Relaxed surfaces of TaNb4C5 (R-3m)

Miller indices refer to the conventional cell with roughly a = 3.1 Å, c = 39.8 Å. A slab's termination, or an adsorbate's site, needn't be the most stable one. Unless it was free, the lattice is the bulk crystal's, which may come from another functional.

A (01-12) slab (20 C, 16 Nb and 4 Ta atoms), relaxed in r2SCAN:
40
Lattice="3.1433 0 0 0 13.2171 0 0 0 27.3087" pbc="T T F"
Nb 0 10.06 7.736
C 1.572 8.619 8.153
C 1.572 11.379 8.544
Nb 0 7.303 9.022
C 1.572 5.853 9.59
Ta 0 12.37 9.72
Nb 1.572 9.72 10.179
Nb 0 4.527 10.443
C 1.572 0.362 10.643
C 0 8.267 10.852
C 1.572 3.085 10.994
C 0 10.99 11.239
Nb 0 1.646 11.666
Nb 1.572 6.921 11.667
C 0 5.48 12.273
Ta 1.572 12.152 12.353
Nb 0 9.384 12.877
Nb 1.572 4.093 13.056
C 0 0.01 13.369
C 1.572 7.939 13.612
C 0 2.661 13.697
C 1.572 10.591 13.94
Nb 0 6.508 14.253
Nb 1.572 1.217 14.432
C 1.572 5.12 15.036
Ta 0 11.666 14.955
Nb 0 3.68 15.642
Nb 1.572 8.955 15.643
C 1.572 12.828 16.07
C 0 7.516 16.315
C 1.572 2.334 16.457
C 0 10.239 16.666
Nb 1.572 6.074 16.866
Nb 0 0.881 17.129
Ta 1.572 11.448 17.589
C 0 4.748 17.719
Nb 1.572 3.298 18.287
C 0 12.439 18.765
C 0 1.982 19.156
Nb 1.572 0.541 19.573

A (0 1 -1 11) slab (50 C, 40 Nb and 10 Ta atoms), relaxed in r2SCAN:
100
Lattice="6.2865 0 0 1.5716 16.4628 0 0 0 25.7239" pbc="T T F"
Ta 1.569 16.408 7.699
C 1.571 14.437 8.14
C 3.143 4.132 8.295
C 6.286 4.195 8.338
C 4.712 14.049 8.27
Nb 1.537 2.734 8.492
Nb 4.749 2.738 8.492
C 3.144 7.397 8.488
C 6.288 7.399 8.479
Nb 1.575 5.828 8.591
Nb 4.714 5.838 8.588
C 3.126 10.559 8.57
C 6.305 10.561 8.568
Nb 1.569 8.995 8.7
Nb 4.716 9.019 8.689
C 1.561 0.451 8.847
C 4.723 0.452 8.847
Nb 1.571 12.11 8.856
Nb 4.716 12.154 8.882
Ta 3.201 14.796 9.523
Ta 6.224 14.791 9.52
C 3.129 12.689 10.324
C 6.301 12.689 10.321
Nb 3.143 0.938 10.401
Nb 6.287 1.001 10.518
C 1.572 2.59 10.592
C 4.715 2.59 10.592
Nb 3.142 4.16 10.631
Nb 6.287 4.173 10.642
C 1.578 5.775 10.683
C 4.71 5.776 10.682
Nb 6.283 7.335 10.778
Nb 3.149 7.351 10.792
C 1.57 8.907 10.773
C 4.717 8.915 10.761
Nb 3.129 10.509 10.925
Nb 6.301 10.511 10.922
C 1.569 15.259 11.111
C 4.716 15.263 11.083
Ta 1.575 13.212 11.762
Ta 4.711 13.163 11.789
C 1.571 11.061 12.468
C 4.716 11.053 12.463
C 3.144 0.945 12.718
C 6.285 0.941 12.745
Nb 3.15 15.815 12.67
Nb 6.28 15.806 12.657
Nb 1.575 2.503 12.802
Nb 4.71 2.501 12.79
C 3.142 4.098 12.854
C 6.287 4.113 12.87
Nb 1.569 5.708 12.922
Nb 4.719 5.71 12.933
C 3.145 7.269 12.979
C 6.286 7.265 13.006
Nb 1.565 8.859 13.054
Nb 4.722 8.868 13.067
C 3.144 13.612 13.256
C 6.285 13.621 13.261
Ta 6.291 11.511 13.935
Ta 3.139 11.462 13.962
C 3.145 9.414 14.612
C 6.285 9.411 14.641
Nb 1.586 14.165 14.799
Nb 4.7 14.163 14.802
Nb 3.146 0.876 14.946
Nb 6.281 0.86 14.932
C 1.566 2.435 15.04
C 4.72 2.435 15.042
C 3.145 15.767 14.951
C 6.284 15.759 14.963
Nb 3.143 4.037 15.082
Nb 6.288 4.051 15.093
C 1.572 5.621 15.132
C 4.715 5.621 15.132
Nb 3.142 7.21 15.206
Nb 6.287 7.273 15.323
C 1.586 11.984 15.4
C 4.701 11.985 15.403
Ta 1.514 9.877 16.201
Ta 4.778 9.882 16.204
Nb 6.286 12.519 16.842
C 1.582 7.759 16.876
C 4.707 7.759 16.876
Nb 3.144 12.564 16.868
Nb 3.145 15.679 17.023
Nb 6.285 15.655 17.035
Nb 1.569 2.382 17.132
Nb 4.716 2.373 17.136
C 3.142 0.812 17.245
C 6.286 0.814 17.236
Nb 1.607 5.477 17.232
Nb 4.681 5.473 17.232
C 1.589 14.114 17.154
C 4.696 14.113 17.155
C 3.144 4.016 17.386
C 6.287 4.079 17.429
C 6.289 10.625 17.454
C 3.144 10.237 17.584
Ta 3.146 8.265 18.025

A (01-18) slab (25 C, 20 Nb and 5 Ta atoms), relaxed in r2SCAN:
50
Lattice="3.1433 0 0 0 14.9697 0 0 0 27.2269" pbc="T T F"
C 0 10.038 7.626
C 1.572 6.615 8.445
Nb 0 8.216 8.507
C 1.572 3.496 8.817
Nb 0 5.113 8.792
Ta 1.572 10.837 8.752
C 1.572 0.288 9.093
Nb 0 1.955 9.13
Nb 0 13.846 9.463
C 1.572 9.021 9.864
C 0 11.679 10.184
Nb 1.572 6.93 10.806
C 0 5.326 10.858
Nb 1.572 3.771 11.106
C 0 2.213 11.219
Ta 0 9.753 11.241
Nb 1.572 0.618 11.38
C 0 14.032 11.571
Nb 1.572 12.412 11.681
C 0 7.719 12.223
C 1.572 10.362 12.651
Nb 0 5.617 13.111
C 1.572 4.021 13.292
Nb 0 2.461 13.472
C 1.572 0.885 13.613
Ta 1.572 8.37 13.613
Nb 0 14.278 13.755
C 1.572 12.718 13.935
Nb 0 11.122 14.116
C 1.572 6.377 14.576
C 0 9.021 15.004
Nb 1.572 4.327 15.546
C 0 2.708 15.655
Nb 1.572 1.151 15.847
Ta 0 6.986 15.986
C 0 14.526 16.008
Nb 1.572 12.968 16.121
Nb 1.572 9.809 16.42
C 0 11.413 16.369
C 0 5.061 17.043
C 1.572 7.719 17.363
Nb 0 2.894 17.763
C 1.572 1.482 18.134
Nb 0 14.784 18.097
Nb 0 11.627 18.434
C 1.572 13.244 18.41
Ta 1.572 5.903 18.475
Nb 0 8.523 18.719
C 1.572 10.125 18.782
C 0 6.701 19.601

A (10-14) slab (20 C, 16 Nb and 4 Ta atoms), relaxed in r2SCAN:
40
Lattice="3.1433 0 0 0 13.5858 0 0 0 27.6489" pbc="T T F"
C 0 9.095 7.729
Nb 1.572 8.119 8.689
Nb 0 10.68 9.009
C 1.572 12.255 9.298
C 0 6.847 9.831
Ta 0 13.583 10.026
C 1.572 9.594 10.132
C 1.572 1.545 10.419
Nb 1.572 5.903 10.973
Nb 0 2.916 11.056
Nb 0 8.605 11.363
Nb 1.572 11.291 11.52
C 0 12.878 11.971
C 0 4.813 12.228
C 1.572 7.493 12.451
Ta 1.572 0.727 12.583
C 0 10.277 12.769
C 0 2.197 13.022
Nb 1.572 3.776 13.519
Nb 0 6.464 13.623
Nb 1.572 9.304 14.026
Nb 0 11.991 14.13
C 1.572 13.571 14.627
C 1.572 5.49 14.88
Ta 0 1.455 15.066
C 0 8.274 15.198
C 1.572 10.954 15.421
C 1.572 2.89 15.678
Nb 0 4.476 16.129
Nb 1.572 7.162 16.286
Nb 1.572 12.851 16.592
Nb 0 9.864 16.676
C 0 0.637 17.23
C 0 6.174 17.517
Ta 1.572 2.185 17.623
C 1.572 8.92 17.818
C 0 3.513 18.351
Nb 1.572 5.088 18.64
Nb 0 7.649 18.96
C 1.572 6.672 19.92

A (0 1 -1 14) slab (30 C, 24 Nb and 6 Ta atoms), relaxed in r2SCAN:
60
Lattice="3.1433 0 0 0 18.2421 0 0 0 26.2034" pbc="T T F"
C 1.572 12.712 7.6
Nb 0 11.246 7.678
C 0 8.976 7.835
Nb 0 14.383 8.046
C 1.572 15.976 8.128
Ta 0 6.961 8.435
Nb 0 17.568 8.532
C 1.572 0.903 8.601
C 0 4.668 8.671
Nb 0 2.456 9.066
Nb 1.572 9.333 9.409
C 0 10.974 9.712
C 1.572 7.125 9.777
Nb 1.572 12.528 9.911
Ta 1.572 4.923 10.09
C 0 14.116 10.107
Nb 1.572 15.64 10.405
C 1.572 2.796 10.601
C 0 17.241 10.57
Nb 1.572 0.592 10.918
Nb 0 7.461 11.431
C 0 5.229 11.743
C 1.572 9.054 11.685
Nb 0 10.61 11.837
Ta 0 3.104 12.131
C 1.572 12.182 12.123
Nb 0 13.772 12.318
C 0 0.911 12.537
C 1.572 15.326 12.575
Nb 0 16.916 12.84
Nb 1.572 5.585 13.363
C 0 7.174 13.628
C 1.572 3.347 13.666
Nb 1.572 8.729 13.885
Ta 1.572 1.155 14.072
C 0 10.319 14.08
Nb 1.572 11.89 14.366
C 0 13.447 14.518
C 1.572 17.271 14.46
Nb 1.572 15.04 14.772
Nb 0 3.666 15.286
C 0 1.463 15.603
C 1.572 5.26 15.633
Nb 0 6.861 15.798
C 1.572 8.384 16.097
Ta 0 17.578 16.114
Nb 0 9.973 16.292
C 0 15.376 16.426
C 1.572 11.527 16.491
Nb 0 13.167 16.794
Nb 1.572 1.802 17.137
C 1.572 17.832 17.533
C 0 3.356 17.602
Nb 1.572 4.933 17.672
Ta 1.572 15.54 17.768
C 0 6.525 18.075
Nb 1.572 8.117 18.157
C 1.572 13.525 18.368
Nb 1.572 11.255 18.526
C 0 9.788 18.604

A (01-15) slab (20 C, 16 Nb and 4 Ta atoms), relaxed in r2SCAN with the first 18 atoms held:
40
Lattice="3.1433 0 0 1.5716 13.8558 0 0 0 26.4631" pbc="T T F"
Nb 3.143 0.116 11.297
Nb 1.572 8.392 11.284
Ta 3.143 11.182 11.29
C 3.143 6.846 11.708
Nb 1.572 5.353 12.152
C 3.143 3.808 12.576
C 3.143 9.402 12.594
C 1.572 12.07 12.559
Nb 1.572 2.263 13.001
C 3.143 0.771 13.444
Nb 3.143 7.501 13.856
Ta 1.572 10.29 13.862
Nb 3.143 13.08 13.869
C 1.572 5.955 14.28
Nb 3.143 4.462 14.724
C 1.572 2.917 15.148
C 3.143 11.179 15.131
C 1.572 8.511 15.166
C 3.143 10.952 7.698
Ta 1.572 11.875 8.746
Nb 3.143 9.259 8.818
C 1.572 7.672 9.025
Nb 3.143 6.288 9.665
C 1.572 4.699 9.987
C 1.572 10.26 10.044
C 3.143 12.926 9.974
Nb 3.143 3.218 10.562
C 1.572 1.694 10.847
Nb 3.143 1.425 15.504
C 3.143 13.784 16.043
Nb 1.572 6.515 16.311
Ta 3.143 9.467 16.422
Nb 1.572 12.194 16.415
C 3.143 5.172 16.916
Nb 1.572 3.542 17.151
C 3.143 2.08 17.735
C 1.572 10.275 17.71
Nb 1.572 0.531 18.012
C 1.572 12.926 18.617
Nb 3.143 11.433 18.752

A (1 0 -1 16) slab (30 C, 24 Nb and 6 Ta atoms), relaxed in r2SCAN:
60
Lattice="3.1433 0 0 0 19.5493 0 0 0 25.5028" pbc="T T F"
Nb 0 10.532 7.711
C 0 12.747 7.669
C 1.572 9.043 7.816
Nb 0 14.797 8.098
C 0 17.266 8.191
Ta 0 7.406 8.328
C 1.572 5.921 8.44
Nb 0 19.409 8.569
C 0 2.136 8.705
Nb 0 4.314 9.025
Nb 1.572 12.553 9.282
C 1.572 14.779 9.463
Nb 1.572 17.004 9.587
C 0 10.928 9.734
C 1.572 19.23 9.947
Nb 1.572 1.932 10.144
Ta 1.572 9.438 10.093
C 0 7.884 10.321
C 1.572 4.115 10.523
Nb 1.572 6.32 10.784
Nb 0 14.603 11.122
C 0 16.82 11.306
C 1.572 12.998 11.524
Nb 0 18.993 11.535
Ta 0 11.477 11.838
C 0 1.706 11.851
Nb 0 3.912 12.07
C 1.572 9.945 12.188
C 0 6.106 12.393
Nb 0 8.332 12.573
Nb 1.572 16.616 12.93
C 1.572 18.842 13.11
C 0 15.003 13.315
Nb 1.572 1.486 13.433
C 1.572 3.693 13.652
Ta 1.572 13.471 13.665
Nb 1.572 5.954 13.968
C 0 11.95 13.979
C 1.572 8.127 14.197
Nb 1.572 10.345 14.381
Nb 0 18.627 14.719
C 0 1.283 14.979
C 1.572 17.063 15.182
Nb 0 3.466 15.359
Ta 0 15.509 15.41
C 0 5.717 15.555
C 1.572 14.02 15.769
Nb 0 7.944 15.915
C 0 10.168 16.04
Nb 0 12.394 16.221
Nb 1.572 1.085 16.478
C 1.572 3.262 16.798
Nb 1.572 5.538 16.933
C 0 19.026 17.063
Ta 1.572 17.542 17.175
C 1.572 7.681 17.312
Nb 1.572 10.151 17.405
C 0 15.904 17.687
C 1.572 12.201 17.834
Nb 1.572 14.415 17.792

A (10-11) slab (20 C, 16 Nb and 4 Ta atoms), relaxed in r2SCAN with the first 18 atoms held:
40
Lattice="3.1433 0 0 -1.5716 13.1234 0 0 0 28.0219" pbc="T T F"
Ta 1.572 0.188 11.794
Nb 0 8.099 12.155
C 0 4.201 12.425
C 0 1.503 12.612
Nb 1.572 10.742 12.881
C 1.572 6.844 13.151
Nb 1.572 2.946 13.422
C 0 12.185 13.691
C 0 9.487 13.878
Nb 0 5.589 14.148
Ta 0 0.376 14.509
Nb 1.572 8.287 14.871
C 1.572 4.39 15.141
C 1.572 1.691 15.328
Nb 0 10.931 15.597
C 0 7.032 15.867
Nb 0 3.134 16.137
C 1.572 12.373 16.406
Nb 1.572 10.439 7.721
C 0 11.898 8.242
C 0 9.082 8.398
Ta 1.572 13.111 9.196
Nb 1.572 7.958 9.52
C 1.572 1.437 9.884
Nb 0 10.571 10.161
C 0 6.634 10.377
Nb 0 2.62 10.813
C 1.572 12.015 10.937
C 1.572 9.28 11.115
Nb 1.572 5.501 11.449
C 1.572 9.647 16.624
Nb 1.572 5.758 16.825
Ta 1.572 0.633 17.134
Nb 0 8.351 17.501
C 0 4.57 17.83
C 0 1.785 18.114
C 1.572 7.217 18.572
Nb 1.572 3.315 18.718
Nb 0 5.796 19.504
C 1.572 4.639 20.262
